Relaxed structures from a DFT study of these cases:
- a Si dangling bond (backed by three C) with N in place of the Si near the interface of SiO2 on the polar faces of 4H-SiC
- a Si dangling bond (backed by three C) near the interface of SiO2 on the polar faces of 4H-SiC

They can include metastable forms and reference structures, such as a clean host or a free molecule. Learned potentials proposed many of the starting structures, and made any amorphous part.

A periodic cell (C91H7NO63Si119, charge -2), relaxed in r2SCAN:
281
Lattice="11.0972 0 0 -0.4268 11.089 0 -0.8096 0.6209 25.9901" pbc="T T T"
C 4.065 4.629 0.496
C 4.939 1.628 0.641
C 3.174 7.619 0.618
C 7.968 1.035 0.731
C 0.978 5.295 0.723
C 6.162 6.856 0.691
C 8.279 9.023 0.689
C 10.857 0.106 0.755
C 1.892 2.376 0.753
C 10.021 3.045 0.778
C 7.04 3.884 0.769
C 9.19 6.061 0.808
C 0.189 8.283 0.795
C 5.311 9.81 0.774
C 2.324 10.555 0.753
Si 3.632 2.892 1.235
Si 2.76 5.847 1.172
Si 6.604 2.169 1.347
Si 5.744 5.122 1.291
Si 7.859 7.316 1.347
Si 4.883 8.079 1.33
Si 1.901 8.812 1.342
Si 7.039 10.315 1.272
Si 1.466 0.656 1.379
Si 0.613 3.573 1.383
Si 8.745 4.312 1.388
Si -0.219 6.579 1.433
Si 9.988 9.493 1.373
Si 4.041 11.036 1.361
Si 9.64 1.359 1.493
C 2.761 5.837 3.119
C 6.605 2.145 3.229
C 3.631 2.892 3.156
C 5.739 5.105 3.186
C 7.885 7.314 3.225
C 4.888 8.066 3.208
C 1.915 8.799 3.224
C 10.009 9.515 3.25
C 7.044 10.307 3.185
C 4.045 11.03 3.234
C 1.478 0.662 3.253
C 9.612 1.383 3.323
C 0.629 3.603 3.255
C 8.746 4.35 3.255
C -0.211 6.566 3.281
Si 5.321 3.381 3.846
Si 2.352 4.119 3.825
Si 4.46 6.335 3.827
Si 6.602 8.565 3.84
Si 6.181 0.424 3.865
Si 3.195 1.171 3.859
Si 0.221 1.89 3.924
Si 8.309 2.628 3.894
Si 10.456 4.838 3.895
Si 7.45 5.589 3.856
Si 1.508 7.066 3.855
Si 9.592 7.799 3.891
Si 3.617 9.3 3.868
Si 0.629 10.02 3.883
Si 8.736 10.746 3.901
C 5.327 3.376 5.738
C 2.357 4.118 5.727
C 7.458 5.592 5.738
C 4.47 6.336 5.722
C 1.509 7.067 5.741
C 6.604 8.561 5.731
C 6.182 0.413 5.751
C 3.197 1.166 5.752
C 0.215 1.892 5.791
C 8.311 2.629 5.767
C 10.458 4.844 5.765
C 9.599 7.803 5.765
C 3.622 9.297 5.754
C 0.635 10.024 5.768
C 8.736 10.752 5.773
Si 1.496 0.663 6.414
Si 9.593 1.393 6.397
Si 6.599 2.135 6.39
Si 3.626 2.885 6.395
Si 0.656 3.624 6.394
Si 8.744 4.36 6.385
Si 5.748 5.106 6.371
Si 2.779 5.837 6.393
Si -0.2 6.573 6.383
Si 7.88 7.322 6.374
Si 4.899 8.06 6.382
Si 1.922 8.792 6.399
Si 10.023 9.529 6.407
Si 7.028 10.274 6.405
Si 4.048 11.02 6.402
C 5.752 5.108 8.241
C -0.191 6.579 8.245
C 7.881 7.33 8.239
C 1.496 0.666 8.291
C 9.593 1.394 8.258
C 6.598 2.128 8.263
C 3.631 2.877 8.278
C 0.664 3.627 8.26
C 8.752 4.362 8.251
C 2.782 5.833 8.273
C 4.904 8.058 8.264
C 1.923 8.791 8.274
C 10.023 9.538 8.277
C 7.028 10.28 8.284
C 4.047 11.015 8.287
Si 7.89 0.918 8.931
Si 1.929 2.398 8.945
Si 10.059 3.111 8.868
Si 7.018 3.86 8.861
Si 4.061 4.598 8.933
Si 1.08 5.347 8.937
Si 9.188 6.121 8.854
Si 6.184 6.827 8.911
Si 3.204 7.555 8.937
Si 0.211 8.301 8.91
Si 8.309 9.044 8.918
Si 5.321 9.778 8.935
Si 2.342 10.512 8.939
Si -0.647 11.269 8.921
Si 4.899 1.647 8.957
C 10.074 3.105 10.718
C 7.027 3.852 10.707
C 9.197 6.139 10.696
C 7.896 0.925 10.83
C 1.929 2.405 10.839
C 4.076 4.595 10.803
C 1.083 5.352 10.824
C 6.191 6.828 10.798
C 3.203 7.56 10.816
C 0.191 8.312 10.776
C 8.301 9.051 10.797
C 5.319 9.777 10.824
C 2.33 10.507 10.821
C -0.654 11.286 10.798
C 4.901 1.638 10.871
Si 8.773 4.378 11.136
Si 1.483 0.67 11.447
Si 5.795 5.088 11.421
Si -0.202 6.593 11.447
Si 7.907 7.309 11.436
Si 10.011 9.561 11.412
Si 9.606 1.438 11.468
Si 6.625 2.167 11.471
Si 3.629 2.902 11.522
Si 0.634 3.639 11.478
Si 2.801 5.838 11.532
Si 4.903 8.048 11.481
Si 1.881 8.761 11.454
Si 7.024 10.281 11.452
Si 4.021 10.981 11.493
C 8.83 4.411 12.858
C 1.466 0.669 13.295
C 5.894 5.074 13.298
C 2.937 5.767 13.317
C -0.176 6.701 13.328
C 7.929 7.312 13.327
C 1.727 8.685 13.309
C 9.958 9.636 13.256
C 7.002 10.293 13.332
C 9.596 1.49 13.437
C 6.644 2.182 13.399
C 0.608 3.645 13.408
C 4.92 8.036 13.402
C 3.98 10.92 13.396
C 3.615 2.877 13.468
Si 7.692 5.482 13.824
Si 8.407 2.932 13.897
Si 10.311 4.887 13.888
Si 4.555 6.262 13.897
Si 9.687 7.903 13.896
Si 0.563 9.976 13.916
Si 8.702 10.824 13.929
Si 6.136 0.413 13.953
Si 3.158 1.119 13.963
Si 0.25 1.901 13.995
Si 5.363 3.416 13.969
Si 2.303 4.248 14.005
Si 6.645 8.53 13.969
Si 3.464 9.096 14.007
N 0.786 7.699 14.066
C 8.78 4.444 15.174
O 9.48 7.998 15.527
O 6.016 0.445 15.575
O 2.955 1.007 15.605
O 5.482 3.627 15.62
O 4.828 6.189 15.551
O 6.927 8.616 15.617
O 3.289 8.961 15.647
O 0.624 10.22 15.562
O 8.682 10.574 15.572
O 0.42 1.683 15.671
O 2.019 4.4 15.651
Si 8.429 9.06 16.132
Si 1.515 0.55 16.209
H 8.748 4.476 16.261
Si 5.169 4.941 16.514
Si 2.361 5.148 17.032
O 2.303 6.759 16.959
Si 6.16 0.746 17.129
H 10.375 1.746 17.059
Si 2.98 8.225 17.052
O 7.397 1.769 17.335
O 3.859 4.665 17.437
O 4.836 1.478 17.735
O 6.263 5.269 17.671
O 8.669 9.019 17.719
O 4.428 8.135 17.793
O 1.201 11.512 17.826
O 9.986 1.561 17.93
O 5.967 10.398 17.862
O 2.022 9.079 18.061
O 1.475 4.613 18.299
Si 8.572 2.16 18.365
O 8.68 3.782 18.533
Si 5.479 9.038 18.604
O 8.891 6.51 18.707
Si 8.314 8.017 18.923
Si 1.432 10.316 18.913
O 6.7 8.059 19.027
Si 4.51 2.223 19.132
Si 5.838 5.042 19.248
O 2.949 2.612 19.271
O 5.44 3.487 19.441
Si 8.648 5.098 19.477
Si 1.849 3.734 19.61
O 0.014 10.016 19.635
H 4.797 5.94 19.737
O 8.149 1.453 19.768
O 4.787 9.527 19.977
O 7.18 5.234 20.148
O 0.49 3.038 20.169
O 2.45 10.655 20.165
O 4.915 1.155 20.274
O 8.966 8.616 20.275
O 9.754 4.899 20.642
Si 4.008 10.754 20.649
Si 10.044 9.696 20.797
O 2.409 4.664 20.858
Si 8.653 1.181 21.266
Si -0.55 3.632 21.27
O 9.238 11.002 21.325
O 9.501 2.495 21.721
O 1.051 6.715 21.748
O -0.27 9.022 22.055
O 7.331 0.945 22.199
Si 1.639 5.254 22.157
O 4.494 10.673 22.204
O 0.384 4.24 22.478
Si 0.184 7.649 22.744
Si 5.605 11.517 23.044
O 9.966 6.795 23.201
O 2.524 5.501 23.497
O 5.215 1.558 23.834
O 1.137 7.936 24.032
O 8.84 4.456 24.097
O 4.109 3.696 24.218
O 9.777 2.03 24.313
O 5.075 5.986 24.3
O 3.935 8.176 24.261
O 6.679 8.238 24.274
O 2.397 10.118 24.333
O 8.707 10.378 24.327
O 6.156 10.638 24.275
O 0.004 11.226 24.33
O 2.618 1.584 24.366
Si 9.599 5.873 24.469
Si 3.673 5.172 24.599
Si 4.075 2.201 24.752
Si 5.321 7.507 24.817
Si 2.441 8.56 24.761
Si 7.312 9.67 24.827
Si 1.503 11.316 24.905
Si 9.637 11.622 24.884
Si 8.808 3.117 25.044
O 7.455 2.134 25.318
O -0.083 5.665 25.279
O 8.554 6.758 25.348
H 1.001 3.009 25.649
H 6.262 4.49 25.665
H -0.639 8.857 25.69
H 4.471 10.444 25.672

A periodic cell (C91H7NO63Si119, charge -2), relaxed in r2SCAN:
281
Lattice="11.0972 0 0 -0.4268 11.089 0 -0.8096 0.6209 25.9901" pbc="T T T"
C 4.064 4.636 0.501
C 4.937 1.635 0.641
C 3.172 7.627 0.619
C 7.964 1.043 0.731
C 0.976 5.302 0.723
C 6.16 6.864 0.693
C 8.277 9.03 0.691
C 10.854 0.113 0.756
C 1.89 2.384 0.753
C 10.018 3.053 0.778
C 7.037 3.892 0.771
C 9.187 6.069 0.807
C 0.186 8.29 0.794
C 5.308 9.818 0.775
C 2.321 10.562 0.752
Si 3.63 2.899 1.235
Si 2.757 5.854 1.172
Si 6.601 2.177 1.347
Si 5.742 5.131 1.295
Si 7.857 7.323 1.349
Si 4.881 8.087 1.331
Si 1.898 8.82 1.341
Si 7.037 10.322 1.272
Si 1.463 0.663 1.378
Si 0.61 3.581 1.383
Si 8.741 4.319 1.389
Si -0.222 6.587 1.433
Si 9.986 9.501 1.374
Si 4.038 11.044 1.361
Si 9.636 1.366 1.493
C 2.756 5.845 3.119
C 6.6 2.153 3.229
C 3.626 2.9 3.156
C 5.734 5.113 3.189
C 7.881 7.321 3.226
C 4.884 8.074 3.209
C 1.91 8.807 3.224
C 7.04 10.313 3.185
C 4.04 11.038 3.234
C 1.473 0.67 3.252
C 9.607 1.389 3.323
C 0.624 3.611 3.255
C 8.741 4.358 3.256
C -0.216 6.574 3.281
C 10.004 9.522 3.25
Si 5.315 3.389 3.847
Si 2.346 4.127 3.824
Si 4.454 6.343 3.827
Si 6.598 8.572 3.841
Si 6.177 0.431 3.864
Si 3.19 1.18 3.86
Si 0.215 1.897 3.922
Si 8.304 2.635 3.894
Si 10.45 4.846 3.895
Si 7.444 5.597 3.859
Si 1.502 7.074 3.854
Si 9.587 7.806 3.892
Si 3.612 9.308 3.868
Si 0.624 10.028 3.882
Si 8.732 10.752 3.902
C 6.179 0.419 5.748
C 5.32 3.384 5.739
C 2.349 4.128 5.727
C 7.449 5.599 5.742
C 4.461 6.346 5.722
C 1.5 7.076 5.74
C 6.6 8.567 5.733
C 3.191 1.175 5.753
C 0.206 1.9 5.787
C 8.305 2.635 5.767
C 10.449 4.853 5.765
C 9.592 7.81 5.766
C 3.616 9.306 5.753
C 0.628 10.032 5.767
C 8.733 10.757 5.775
Si 1.487 0.672 6.411
Si 9.586 1.397 6.398
Si 6.593 2.141 6.388
Si 3.618 2.896 6.396
Si 0.645 3.63 6.39
Si 8.735 4.366 6.386
Si 5.736 5.115 6.372
Si 2.769 5.848 6.391
Si -0.208 6.582 6.383
Si 7.875 7.329 6.378
Si 4.894 8.069 6.382
Si 1.915 8.802 6.399
Si 10.02 9.533 6.412
Si 7.024 10.28 6.407
Si 4.046 11.029 6.398
C 5.734 5.12 8.243
C -0.201 6.587 8.246
C 7.878 7.334 8.246
C 1.483 0.676 8.284
C 9.584 1.393 8.26
C 6.589 2.133 8.258
C 3.619 2.892 8.281
C 0.649 3.63 8.255
C 8.738 4.365 8.252
C 2.768 5.849 8.273
C 4.901 8.068 8.263
C 1.917 8.805 8.271
C 10.024 9.536 8.285
C 7.026 10.283 8.289
C 4.047 11.027 8.276
Si 7.879 0.923 8.932
Si 1.916 2.404 8.941
Si 10.044 3.11 8.866
Si 6.995 3.865 8.852
Si 4.039 4.616 8.935
Si 1.062 5.349 8.919
Si 9.183 6.119 8.857
Si 6.178 6.838 8.912
Si 3.198 7.578 8.931
Si 0.216 8.303 8.93
Si 8.311 9.049 8.926
Si 5.316 9.79 8.936
Si 2.341 10.533 8.927
Si -0.654 11.267 8.928
Si 4.887 1.658 8.954
C 10.047 3.094 10.716
C 6.98 3.858 10.692
C 9.198 6.117 10.704
C 7.878 0.926 10.833
C 1.907 2.412 10.83
C 4.04 4.62 10.824
C 1.064 5.328 10.805
C 6.191 6.838 10.802
C 3.207 7.58 10.807
C 0.217 8.288 10.805
C 8.314 9.044 10.811
C 5.319 9.791 10.828
C 2.338 10.538 10.781
C -0.661 11.27 10.809
C 4.881 1.663 10.86
Si 8.731 4.355 11.12
Si 1.488 0.674 11.432
Si 5.761 5.104 11.413
Si 7.92 7.294 11.425
Si 10.043 9.529 11.43
Si 9.59 1.42 11.472
Si 6.596 2.172 11.469
Si 3.593 2.915 11.543
Si 0.603 3.613 11.476
Si 2.756 5.863 11.459
Si -0.192 6.548 11.458
Si 4.907 8.067 11.483
Si 1.919 8.805 11.495
Si 7.03 10.276 11.457
Si 4.019 11.011 11.493
C 8.683 4.32 12.838
C 1.474 0.69 13.279
C 5.761 5.107 13.29
C 2.695 5.906 13.308
C 8.004 7.249 13.319
C 1.939 8.899 13.268
C 10.059 9.541 13.29
C 7.04 10.273 13.34
C 9.57 1.431 13.439
C 6.598 2.191 13.401
C 0.487 3.574 13.395
C -0.08 6.405 13.391
C 4.951 8.075 13.412
C 4.041 11.007 13.4
C 3.549 2.938 13.451
Si 10.153 4.742 13.849
Si 7.61 5.432 13.82
Si 8.324 2.858 13.892
Si 4.461 6.353 13.922
Si 9.781 7.773 13.907
Si 0.699 10.009 13.88
Si 8.757 10.751 13.933
Si 6.166 0.433 13.952
Si 3.167 1.186 13.951
Si 0.219 1.85 13.987
Si 5.272 3.426 13.968
Si 6.707 8.509 13.968
Si 3.527 9.229 14.004
Si 2.001 4.408 14.092
N 1.283 6.146 14.051
C 8.686 4.369 15.159
O 9.616 7.94 15.536
O 0.693 10.209 15.544
O 6.074 0.434 15.576
O 2.963 1.046 15.594
O 5.427 3.655 15.617
O 4.742 6.214 15.557
O 7.034 8.537 15.609
O 8.756 10.51 15.575
O 0.405 1.645 15.662
O 3.377 9.025 15.662
O 2.059 4.307 15.755
Si 8.531 8.994 16.129
Si 1.539 0.549 16.199
H 8.672 4.407 16.245
Si 5.137 4.967 16.517
O 2.316 6.792 16.933
Si 3.026 8.252 17.039
Si 6.189 0.731 17.131
H 10.386 1.697 17.065
Si 2.358 5.178 17.074
O 7.412 1.768 17.341
O 3.865 4.729 17.496
O 6.27 5.296 17.637
O 4.854 1.445 17.735
O 8.744 8.97 17.715
O 1.646 0.427 17.818
O 4.46 8.126 17.808
O 9.999 1.528 17.941
O 6.014 10.382 17.855
O 2.059 9.092 18.056
Si 8.592 2.147 18.37
O 1.484 4.672 18.36
O 8.714 3.768 18.525
Si 5.516 9.033 18.608
O 8.927 6.488 18.709
Si 8.355 7.994 18.929
Si 1.459 10.323 18.905
O 6.741 8.057 19.028
Si 4.53 2.222 19.117
Si 5.856 5.045 19.22
O 2.972 2.631 19.253
O 5.472 3.483 19.391
Si 8.673 5.077 19.476
Si 1.875 3.744 19.632
O 0.042 10.02 19.634
H 4.827 5.939 19.738
O 8.159 1.453 19.776
O 4.827 9.544 19.975
O 7.198 5.222 20.124
O 0.52 3.032 20.183
O 2.477 10.663 20.157
O 4.93 1.172 20.279
O 9.006 8.596 20.277
Si 4.033 10.765 20.644
O 9.766 4.878 20.653
Si 10.071 9.692 20.793
O 2.44 4.648 20.895
Si 8.667 1.171 21.27
Si -0.529 3.618 21.28
O 9.246 10.986 21.317
O 9.528 2.475 21.728
O 1.056 6.704 21.754
O -0.244 9.025 22.056
O 7.346 0.943 22.207
Si 1.648 5.249 22.176
O 4.507 10.679 22.202
O 0.394 4.232 22.492
Si 0.193 7.647 22.745
Si 5.613 11.524 23.047
O 9.967 6.802 23.2
O 2.521 5.51 23.518
O 5.217 1.567 23.83
O 1.141 7.934 24.036
O 8.837 4.464 24.096
O 4.113 3.703 24.221
O 9.773 2.038 24.316
O 5.077 5.994 24.305
O 3.936 8.185 24.263
O 6.678 8.246 24.275
O 2.393 10.123 24.332
O 8.706 10.385 24.328
O 6.155 10.647 24.283
O 0.002 11.238 24.329
O 2.62 1.589 24.364
Si 9.596 5.881 24.468
Si 3.677 5.178 24.609
Si 4.077 2.207 24.75
Si 5.321 7.515 24.819
Si 2.442 8.566 24.763
Si 7.312 9.677 24.829
Si 1.501 11.323 24.903
Si 9.635 11.63 24.885
Si 8.803 3.126 25.044
O 7.45 2.144 25.319
O -0.087 5.671 25.279
O 8.552 6.766 25.347
H 0.999 3.017 25.648
H 6.259 4.5 25.666
H -0.643 8.864 25.689
H 4.468 10.451 25.673

A periodic cell (C91H7NO63Si119, charge +1, net moment 1 μB), relaxed in r2SCAN:
281
Lattice="11.0972 0 0 -0.4268 11.089 0 -0.8096 0.6209 25.9901" pbc="T T T"
C 4.065 4.632 0.5
C 4.936 1.632 0.647
C 3.175 7.623 0.622
C 7.965 1.038 0.734
C 0.977 5.299 0.724
C 6.162 6.86 0.696
C 8.28 9.025 0.697
C 10.855 0.11 0.759
C 1.891 2.38 0.757
C 10.018 3.048 0.782
C 7.038 3.886 0.775
C 9.188 6.064 0.812
C 0.188 8.287 0.799
C 5.309 9.814 0.781
C 2.322 10.558 0.755
Si 3.631 2.896 1.229
Si 2.76 5.851 1.162
Si 6.601 2.172 1.343
Si 5.743 5.127 1.286
Si 7.858 7.318 1.345
Si 4.883 8.082 1.326
Si 1.902 8.816 1.336
Si 7.039 10.319 1.265
Si 1.464 0.659 1.373
Si 0.61 3.576 1.377
Si 8.743 4.314 1.385
Si -0.22 6.583 1.429
Si 9.988 9.497 1.369
Si 4.038 11.04 1.357
Si 9.638 1.362 1.49
C 2.759 5.841 3.124
C 6.602 2.149 3.236
C 3.628 2.897 3.163
C 5.737 5.109 3.193
C 7.883 7.317 3.232
C 4.887 8.07 3.215
C 1.914 8.803 3.229
C 7.041 10.31 3.191
C 4.043 11.034 3.241
C 1.476 0.666 3.258
C 9.609 1.386 3.329
C 0.626 3.607 3.261
C 8.743 4.354 3.262
C -0.213 6.569 3.287
C 10.007 9.519 3.256
Si 5.318 3.385 3.839
Si 2.349 4.123 3.814
Si 7.446 5.592 3.85
Si 4.458 6.339 3.817
Si 1.506 7.07 3.842
Si 6.601 8.569 3.831
Si 6.179 0.428 3.858
Si 3.193 1.177 3.852
Si 0.218 1.893 3.915
Si 8.306 2.631 3.887
Si 10.453 4.841 3.885
Si 9.59 7.802 3.881
Si 3.616 9.305 3.858
Si 0.627 10.024 3.872
Si 8.734 10.749 3.892
C 5.323 3.381 5.748
C 2.353 4.123 5.734
C 7.452 5.595 5.75
C 4.466 6.342 5.73
C 1.505 7.072 5.745
C 6.603 8.564 5.738
C 6.18 0.418 5.759
C 3.195 1.172 5.763
C 0.211 1.894 5.795
C 8.307 2.632 5.775
C 10.453 4.847 5.771
C 9.595 7.806 5.769
C 3.62 9.303 5.76
C 0.632 10.028 5.773
C 8.734 10.755 5.779
Si 1.493 0.666 6.4
Si 9.589 1.394 6.384
Si 6.596 2.139 6.38
Si 3.624 2.893 6.385
Si 0.65 3.625 6.375
Si 8.738 4.361 6.373
Si 5.741 5.11 6.362
Si 2.775 5.842 6.371
Si -0.206 6.577 6.36
Si 7.878 7.326 6.362
Si 4.899 8.066 6.365
Si 1.919 8.797 6.377
Si 10.021 9.532 6.391
Si 7.027 10.278 6.393
Si 4.047 11.027 6.389
C -0.198 6.583 8.245
C 7.881 7.333 8.249
C 1.493 0.668 8.3
C 9.588 1.393 8.264
C 6.593 2.133 8.274
C 3.626 2.889 8.296
C 0.655 3.624 8.261
C 8.744 4.362 8.262
C 5.741 5.115 8.258
C 2.773 5.842 8.279
C 4.906 8.066 8.269
C 1.922 8.797 8.277
C 10.024 9.538 8.283
C 7.028 10.283 8.293
C 4.046 11.023 8.297
Si 9.183 6.117 8.833
Si 7.885 0.922 8.921
Si 4.895 1.656 8.947
Si 1.923 2.398 8.927
Si 10.048 3.107 8.854
Si 7.008 3.863 8.854
Si 4.047 4.613 8.919
Si 1.064 5.343 8.89
Si 6.184 6.835 8.896
Si 3.208 7.568 8.896
Si 0.211 8.305 8.883
Si 8.311 9.05 8.906
Si 5.324 9.789 8.923
Si 2.344 10.518 8.916
Si -0.653 11.268 8.909
C 10.058 3.096 10.721
C 7.004 3.862 10.718
C 9.199 6.127 10.7
C 7.886 0.929 10.84
C 1.92 2.401 10.841
C 4.05 4.62 10.849
C 1.065 5.335 10.808
C 6.197 6.838 10.804
C 3.218 7.568 10.812
C 0.21 8.3 10.784
C 8.314 9.051 10.809
C 5.325 9.791 10.833
C 2.338 10.508 10.826
C -0.656 11.276 10.807
C 4.888 1.658 10.888
Si 8.756 4.363 11.129
Si 1.483 0.663 11.419
Si 5.787 5.107 11.413
Si 2.76 5.858 11.408
Si -0.205 6.573 11.373
Si 7.92 7.307 11.406
Si 1.911 8.77 11.388
Si 10.027 9.55 11.403
Si 9.595 1.426 11.461
Si 6.616 2.174 11.472
Si 3.606 2.909 11.515
Si 0.612 3.608 11.451
Si 4.931 8.069 11.463
Si 7.036 10.286 11.451
Si 4.033 10.999 11.488
C 8.791 4.386 12.86
C 1.501 0.621 13.278
C 5.801 5.112 13.297
C 8.001 7.269 13.309
C 1.849 8.547 13.329
C 10.033 9.569 13.278
C 7.037 10.285 13.345
C 9.593 1.454 13.442
C 6.624 2.2 13.414
C 0.571 3.593 13.402
C 2.607 6.012 13.358
C -0.004 6.628 13.36
C 4.963 8.069 13.411
C 3.999 10.965 13.405
C 3.57 2.973 13.479
N 1.485 7.062 13.54
Si 7.669 5.463 13.841
Si 8.387 2.898 13.911
Si 10.273 4.795 13.903
Si 4.532 6.357 13.944
Si 9.708 7.844 13.898
Si 0.625 9.977 13.92
Si 6.169 0.425 13.983
Si 3.161 1.157 13.984
Si 0.236 1.835 14.004
Si 5.341 3.442 13.998
Si 6.722 8.53 13.982
Si 8.739 10.786 13.955
Si 2.187 4.241 14.053
Si 3.571 9.169 14.052
C 8.764 4.423 15.19
O 9.607 7.969 15.523
O 6.031 0.429 15.589
O 2.954 1.033 15.612
O 5.471 3.671 15.628
O 4.748 6.212 15.562
O 7.033 8.546 15.611
O 0.702 10.181 15.553
O 8.757 10.519 15.584
O 0.426 1.629 15.659
O 1.908 4.496 15.653
O 3.322 8.982 15.66
Si 1.536 0.531 16.245
Si 8.519 9.01 16.168
H 8.749 4.456 16.277
Si 5.131 4.966 16.549
O 2.285 6.809 16.901
H 10.371 1.762 17.107
Si 2.305 5.196 17.073
Si 3.012 8.253 17.098
Si 6.181 0.729 17.159
O 7.414 1.757 17.325
O 3.796 4.673 17.404
O 4.842 1.443 17.741
O 6.22 5.322 17.676
O 8.739 8.96 17.736
O 4.462 8.124 17.797
O 6.011 10.365 17.841
O 1.203 11.497 17.842
O 9.98 1.529 17.959
O 2.044 9.101 18.073
O 1.438 4.657 18.325
Si 8.568 2.148 18.394
O 8.675 3.773 18.516
Si 5.508 9.036 18.631
O 8.899 6.479 18.707
Si 8.342 7.983 18.964
O 6.726 8.055 19.035
Si 1.432 10.315 18.963
Si 4.499 2.219 19.129
O 2.941 2.638 19.212
Si 5.839 5.045 19.274
O 5.44 3.486 19.377
Si 8.661 5.072 19.494
Si 1.843 3.741 19.628
O 0.006 10 19.638
O 8.125 1.448 19.783
H 4.789 5.93 19.766
O 4.785 9.552 19.963
O 0.494 3.025 20.168
O 7.187 5.218 20.151
O 2.448 10.656 20.195
O 4.888 1.173 20.288
O 8.987 8.584 20.303
O 9.764 4.873 20.647
Si 4.01 10.765 20.677
Si 10.05 9.684 20.827
O 2.418 4.663 20.859
Si 8.647 1.169 21.284
Si -0.538 3.612 21.289
O 9.227 10.987 21.316
O 9.508 2.477 21.722
O 1.049 6.708 21.748
O -0.248 9.026 22.072
O 7.329 0.939 22.214
Si 1.645 5.254 22.167
O 4.507 10.667 22.215
O 0.4 4.225 22.482
Si 0.192 7.643 22.756
Si 5.609 11.515 23.069
O 9.968 6.796 23.202
O 2.532 5.507 23.498
O 5.211 1.558 23.841
O 1.145 7.925 24.042
O 8.836 4.46 24.098
O 4.113 3.699 24.222
O 9.772 2.032 24.313
O 5.082 5.987 24.308
O 3.942 8.182 24.265
O 6.686 8.238 24.278
O 2.397 10.12 24.333
O 8.707 10.378 24.33
O 6.154 10.638 24.299
O 0.002 11.229 24.332
O 2.614 1.59 24.37
Si 9.596 5.876 24.471
Si 3.68 5.175 24.599
Si 4.07 2.204 24.752
Si 5.326 7.51 24.815
Si 2.447 8.563 24.76
Si 7.318 9.667 24.831
Si 1.501 11.318 24.901
Si 9.635 11.625 24.882
Si 8.803 3.121 25.042
O 7.452 2.136 25.325
O -0.086 5.662 25.284
O 8.557 6.764 25.355
H 1.001 3.013 25.652
H 6.26 4.494 25.67
H -0.64 8.86 25.694
H 4.467 10.447 25.678
